Relaxed crystal structures

Au5ZnIn (Cmcm), relaxed in r2SCAN:
{"group": "Cmcm", "cell": {"a": 7.346, "b": 6.535, "c": 10.578}, "sites": [["Au", "4c", 0, 0.073, 0.25], ["Au", "16h", 0.1972, 0.3665, 0.106], ["Zn", "4a", 0, 0, 0], ["In", "4c", 0, 0.6564, 0.25]]}

Pd5ZnAs (P4/mmm), relaxed in r2SCAN:
{"group": "P4/mmm", "cell": {"a": 3.96, "c": 6.862}, "sites": [["Pd", "1a", 0, 0, 0], ["Pd", "4i", 0, 0.5, 0.2798], ["Zn", "1c", 0.5, 0.5, 0], ["As", "1b", 0, 0, 0.5]]}

Pt5ZnGe (P4/mmm), relaxed in r2SCAN:
{"group": "P4/mmm", "cell": {"a": 3.906, "c": 7.167}, "sites": [["Pt", "1a", 0, 0, 0], ["Pt", "4i", 0, 0.5, 0.2765], ["Zn", "1c", 0.5, 0.5, 0], ["Ge", "1b", 0, 0, 0.5]]}

SrAu5Zn (I-4m2), relaxed in r2SCAN:
{"group": "I-4m2", "cell": {"a": 7.193, "c": 5.317}, "sites": [["Sr", "2a", 0, 0, 0], ["Au", "2c", 0, 0.5, 0.25], ["Au", "8g", 0.3045, 0.3045, 0], ["Zn", "2d", 0, 0.5, 0.75]]}

SrAu5Cd (I-4m2), no spin, relaxed in r2SCAN:
{"group": "I-4m2", "cell": {"a": 7.25, "c": 5.495}, "sites": [["Sr", "2a", 0, 0, 0], ["Au", "2c", 0, 0.5, 0.25], ["Au", "8g", 0.3057, 0.3057, 0], ["Cd", "2d", 0, 0.5, 0.75]]}

Li5ZnTl (R3m), relaxed in r2SCAN:
{"group": "R3m", "cell": {"a": 4.61, "c": 19.647}, "sites": [["Li", "3a", 0, 0, 0], ["Li", "3a", 0, 0, 0.1405], ["Li", "3a", 0, 0, 0.2855], ["Li", "3a", 0, 0, 0.431], ["Li", "3a", 0, 0, 0.5758], ["Zn", "3a", 0, 0, 0.7147], ["Tl", "3a", 0, 0, 0.8562]]}

Au5ZnGa (Cmcm), relaxed in r2SCAN:
{"group": "Cmcm", "cell": {"a": 7.464, "b": 5.947, "c": 10.927}, "sites": [["Au", "4c", 0, 0.0334, 0.25], ["Au", "16h", 0.1946, 0.3613, 0.1082], ["Zn", "4a", 0, 0, 0], ["Ga", "4c", 0, 0.6175, 0.25]]}

Cu5ZnP (P4/mmm), relaxed in r2SCAN:
{"group": "P4/mmm", "cell": {"a": 3.783, "c": 6.147}, "sites": [["Cu", "1a", 0, 0, 0], ["Cu", "4i", 0, 0.5, 0.281], ["Zn", "1c", 0.5, 0.5, 0], ["P", "1b", 0, 0, 0.5]]}

Pt5ZnAs (P4/mmm), relaxed in r2SCAN:
{"group": "P4/mmm", "cell": {"a": 3.922, "c": 7.13}, "sites": [["Pt", "1a", 0, 0, 0], ["Pt", "4i", 0, 0.5, 0.2761], ["Zn", "1c", 0.5, 0.5, 0], ["As", "1b", 0, 0, 0.5]]}

Pd5ZnP (P4/mmm), relaxed in r2SCAN:
{"group": "P4/mmm", "cell": {"a": 3.893, "c": 6.797}, "sites": [["Pd", "1a", 0, 0, 0], ["Pd", "4i", 0, 0.5, 0.2922], ["Zn", "1c", 0.5, 0.5, 0], ["P", "1b", 0, 0, 0.5]]}

Pd5ZnS (P4/mmm), relaxed in r2SCAN:
{"group": "P4/mmm", "cell": {"a": 3.913, "c": 6.812}, "sites": [["Pd", "1a", 0, 0, 0], ["Pd", "4i", 0, 0.5, 0.2846], ["Zn", "1c", 0.5, 0.5, 0], ["S", "1b", 0, 0, 0.5]]}

Li5PdZn (R3m), relaxed in r2SCAN:
{"group": "R3m", "cell": {"a": 4.422, "c": 18.908}, "sites": [["Li", "3a", 0, 0, 0], ["Li", "3a", 0, 0, 0.1384], ["Li", "3a", 0, 0, 0.2859], ["Li", "3a", 0, 0, 0.7105], ["Li", "3a", 0, 0, 0.8479], ["Pd", "3a", 0, 0, 0.4292], ["Zn", "3a", 0, 0, 0.5623]]}
